Relaxed structures: Pm-3m FeNi3(110) on Fm-3m MgO(100)

3 cells of FeNi3(110) on 6 of MgO(100), with [1-11] along [011]; the film is strained by +3.4% and −2.5% in the plane and −0.5% along its normal. The learned potential PET-MAD placed the film on the substrate, for up to three pairs of terminations. DFT then relaxed up to 6 Å on each side of the interface, with the rest of the substrate held and the rest of the film rigid, and the same atoms of each slab alone.

The interface (15 Fe, 54 Mg, 45 Ni and 54 O atoms), relaxed in r2SCAN+rVV10:
168
Lattice="5.9181 0 0 0 8.8772 0 0 0 44.8" pbc="T T F"
Mg 2.956 0 7.275
Mg 5.915 0 7.275
O 1.477 1.479 7.259
O 4.436 1.479 7.259
Mg 2.956 2.959 7.275
Mg 5.915 2.959 7.275
O 1.477 4.438 7.259
O 4.436 4.438 7.259
Mg 2.956 5.918 7.275
Mg 5.915 5.918 7.275
O 1.477 7.397 7.259
O 4.436 7.397 7.259
O 2.956 -0.001 9.382
O 5.915 -0.001 9.382
Mg 1.477 1.479 9.363
Mg 4.436 1.479 9.363
O 2.956 2.958 9.382
O 5.915 2.958 9.382
Mg 1.477 4.439 9.363
Mg 4.436 4.439 9.363
O 2.956 5.918 9.382
O 5.915 5.918 9.382
Mg 1.477 7.397 9.363
Mg 4.436 7.397 9.363
Mg 2.957 0 11.457
Mg 5.916 0 11.457
O 1.478 1.479 11.475
O 4.437 1.479 11.475
Mg 2.957 2.959 11.457
Mg 5.916 2.959 11.457
O 1.478 4.438 11.475
O 4.437 4.438 11.475
Mg 2.957 5.918 11.457
Mg 5.916 5.918 11.457
O 1.478 7.397 11.475
O 4.437 7.397 11.475
O 0 0 13.557
O 2.959 0 13.557
Mg 1.48 1.48 13.557
Mg 4.439 1.48 13.557
O 0 2.959 13.557
O 2.959 2.959 13.557
Mg 1.48 4.439 13.557
Mg 4.439 4.439 13.557
O 0 5.918 13.557
O 2.959 5.918 13.557
Mg 1.48 7.398 13.557
Mg 4.439 7.398 13.557
Mg 0 0 15.65
Mg 2.959 0 15.65
O 1.48 1.48 15.65
O 4.439 1.48 15.65
Mg 0 2.959 15.65
Mg 2.959 2.959 15.65
O 1.48 4.439 15.65
O 4.439 4.439 15.65
Mg 0 5.918 15.65
Mg 2.959 5.918 15.65
O 1.48 7.398 15.65
O 4.439 7.398 15.65
O 0 0 17.742
O 2.959 0 17.742
Mg 1.48 1.48 17.742
Mg 4.439 1.48 17.742
O 0 2.959 17.742
O 2.959 2.959 17.742
Mg 1.48 4.439 17.742
Mg 4.439 4.439 17.742
O 0 5.918 17.742
O 2.959 5.918 17.742
Mg 1.48 7.398 17.742
Mg 4.439 7.398 17.742
Mg 2.958 0.001 19.843
Mg 5.917 0 19.84
O 1.477 1.474 19.841
O 4.437 1.478 19.843
Mg 2.957 2.957 19.843
Mg 5.917 2.961 19.845
O 1.48 4.441 19.843
O 4.436 4.436 19.843
Mg 0 5.916 19.844
Mg 2.959 5.919 19.842
O 1.479 7.4 19.842
O 4.438 7.402 19.841
Mg 1.469 1.48 21.932
Mg 4.434 1.483 21.947
O 2.937 2.941 21.94
O 0.011 2.954 21.942
Mg 1.489 4.439 21.946
Mg 4.428 4.437 21.944
O 2.975 5.934 21.938
O 5.906 5.923 21.941
Mg 1.48 7.395 21.945
Mg 4.44 7.396 21.928
O 2.957 0.001 21.963
O 5.913 8.876 21.954
O 4.424 1.475 23.977
O 1.505 4.428 24.021
O 4.419 4.448 23.998
Mg 0.022 5.878 24.048
O 1.485 7.401 23.971
Mg 2.953 0.004 24.083
Mg 2.985 2.943 24.074
Mg 5.891 3.003 24.054
Mg 2.93 5.931 24.075
Mg 5.914 8.869 24.066
O 1.421 1.486 24.238
O 4.472 7.387 24.24
Fe 1.005 1.487 26.363
Fe 4.756 7.353 26.351
Ni 4.83 2.927 26.561
Fe 2.846 4.408 26.596
Ni 0.888 5.894 26.591
Ni 2.863 8.843 26.706
Ni 4.888 0.727 27.575
Ni 2.865 2.2 27.636
Ni 0.879 3.655 27.641
Ni 4.831 5.159 27.638
Ni 2.867 6.621 27.624
Ni 0.839 8.104 27.579
Ni 4.823 7.38 28.847
Ni 0.899 1.444 28.853
Fe 4.837 2.924 28.91
Ni 2.856 4.412 28.922
Fe 0.879 5.903 28.921
Fe 2.863 8.851 28.976
Ni 4.843 0.717 30.125
Ni 2.857 2.195 30.142
Ni 0.886 3.668 30.143
Ni 4.828 5.156 30.143
Ni 2.86 6.632 30.139
Ni 0.876 8.111 30.125
Fe 0.887 1.453 31.353
Ni 4.831 2.932 31.371
Fe 2.857 4.413 31.379
Ni 0.885 5.894 31.373
Fe 4.83 7.373 31.35
Ni 2.858 8.852 31.382
Ni 4.83 0.714 32.603
Ni 2.858 2.194 32.603
Ni 0.885 3.673 32.603
Ni 4.83 5.153 32.603
Ni 2.858 6.632 32.603
Ni 0.885 8.112 32.603
Ni 0.885 1.454 33.836
Fe 4.83 2.933 33.836
Ni 2.858 4.413 33.836
Fe 0.885 5.893 33.836
Ni 4.83 7.372 33.836
Fe 2.858 8.852 33.836
Ni 4.83 0.714 35.069
Ni 2.858 2.194 35.069
Ni 0.885 3.673 35.069
Ni 4.83 5.153 35.069
Ni 2.858 6.632 35.069
Ni 0.885 8.112 35.069
Fe 0.885 1.454 36.302
Ni 4.83 2.933 36.302
Fe 2.858 4.413 36.302
Ni 0.885 5.893 36.302
Fe 4.83 7.372 36.302
Ni 2.858 8.852 36.302
Ni 4.83 0.714 37.535
Ni 2.858 2.194 37.535
Ni 0.885 3.673 37.535
Ni 4.83 5.153 37.535
Ni 2.858 6.632 37.535
Ni 0.885 8.112 37.535

The strained slab of Pm-3m FeNi3(110) alone (15 Fe and 45 Ni atoms), relaxed in r2SCAN+rVV10:
60
Lattice="5.9181 0 0 0 8.8772 0 0 0 25.6" pbc="T T F"
Fe 0.875 1.449 7.344
Fe 2.848 4.408 7.344
Fe 4.821 7.367 7.344
Ni 4.82 2.929 7.369
Ni 0.875 5.888 7.369
Ni 2.847 8.847 7.369
Ni 4.827 0.71 8.424
Ni 2.841 2.188 8.423
Ni 0.881 3.669 8.424
Ni 4.813 5.147 8.423
Ni 2.854 6.628 8.424
Ni 0.868 8.107 8.423
Ni 0.875 1.449 9.703
Fe 4.82 2.929 9.721
Ni 2.847 4.408 9.703
Fe 0.875 5.888 9.721
Ni 4.82 7.367 9.703
Fe 2.847 8.847 9.721
Ni 4.822 0.711 10.948
Ni 2.846 2.188 10.948
Ni 0.877 3.67 10.948
Ni 4.818 5.147 10.948
Ni 2.849 6.629 10.948
Ni 0.873 8.106 10.948
Fe 0.875 1.449 12.181
Ni 4.82 2.929 12.184
Fe 2.848 4.408 12.181
Ni 0.875 5.888 12.184
Fe 4.82 7.367 12.181
Ni 2.848 8.847 12.184
Ni 4.821 0.709 13.416
Ni 2.848 2.189 13.416
Ni 0.875 3.668 13.416
Ni 4.821 5.148 13.416
Ni 2.848 6.628 13.416
Ni 0.875 8.107 13.416
Ni 0.875 1.449 14.649
Fe 4.821 2.929 14.649
Ni 2.848 4.408 14.649
Fe 0.875 5.888 14.649
Ni 4.821 7.367 14.649
Fe 2.848 8.847 14.649
Ni 4.821 0.709 15.882
Ni 2.848 2.189 15.882
Ni 0.875 3.668 15.882
Ni 4.821 5.148 15.882
Ni 2.848 6.628 15.882
Ni 0.875 8.107 15.882
Fe 0.875 1.449 17.115
Ni 4.821 2.929 17.115
Fe 2.848 4.408 17.115
Ni 0.875 5.888 17.115
Fe 4.821 7.367 17.115
Ni 2.848 8.847 17.115
Ni 4.821 0.709 18.348
Ni 2.848 2.189 18.348
Ni 0.875 3.668 18.348
Ni 4.821 5.148 18.348
Ni 2.848 6.628 18.348
Ni 0.875 8.107 18.348

The strained slab of Pm-3m FeNi3(110) alone (15 Fe and 45 Ni atoms), relaxed in r2SCAN+rVV10:
60
Lattice="5.9181 0 0 0 8.8772 0 0 0 25.6" pbc="T T F"
Ni 0.511 1.032 7.338
Ni 4.476 2.51 7.338
Ni 2.484 3.991 7.338
Ni 0.531 5.47 7.338
Ni 4.457 6.95 7.338
Ni 2.503 8.429 7.338
Fe 4.466 0.292 8.436
Fe 0.521 3.251 8.436
Fe 2.494 6.21 8.436
Ni 2.494 1.771 8.468
Ni 4.467 4.73 8.468
Ni 0.521 7.689 8.468
Ni 0.521 1.034 9.721
Ni 4.467 2.508 9.721
Ni 2.493 3.993 9.721
Ni 0.522 5.467 9.721
Ni 4.466 6.952 9.721
Ni 2.494 8.426 9.721
Fe 2.494 1.771 10.942
Fe 4.467 4.73 10.942
Fe 0.521 7.689 10.942
Ni 4.467 0.292 10.951
Ni 0.521 3.251 10.951
Ni 2.494 6.21 10.951
Ni 0.523 1.031 12.18
Ni 4.464 2.511 12.18
Ni 2.496 3.99 12.18
Ni 0.519 5.47 12.18
Ni 4.469 6.949 12.18
Ni 2.492 8.429 12.18
Fe 4.467 0.292 13.416
Ni 2.494 1.771 13.416
Fe 0.521 3.251 13.416
Ni 4.467 4.73 13.416
Fe 2.494 6.21 13.416
Ni 0.521 7.689 13.416
Ni 0.521 1.031 14.649
Ni 4.467 2.511 14.649
Ni 2.494 3.99 14.649
Ni 0.521 5.47 14.649
Ni 4.467 6.949 14.649
Ni 2.494 8.429 14.649
Ni 4.467 0.292 15.882
Fe 2.494 1.771 15.882
Ni 0.521 3.251 15.882
Fe 4.467 4.73 15.882
Ni 2.494 6.21 15.882
Fe 0.521 7.689 15.882
Ni 0.521 1.031 17.115
Ni 4.467 2.511 17.115
Ni 2.494 3.99 17.115
Ni 0.521 5.47 17.115
Ni 4.467 6.949 17.115
Ni 2.494 8.429 17.115
Fe 4.467 0.292 18.348
Ni 2.494 1.771 18.348
Fe 0.521 3.251 18.348
Ni 4.467 4.73 18.348
Fe 2.494 6.21 18.348
Ni 0.521 7.689 18.348
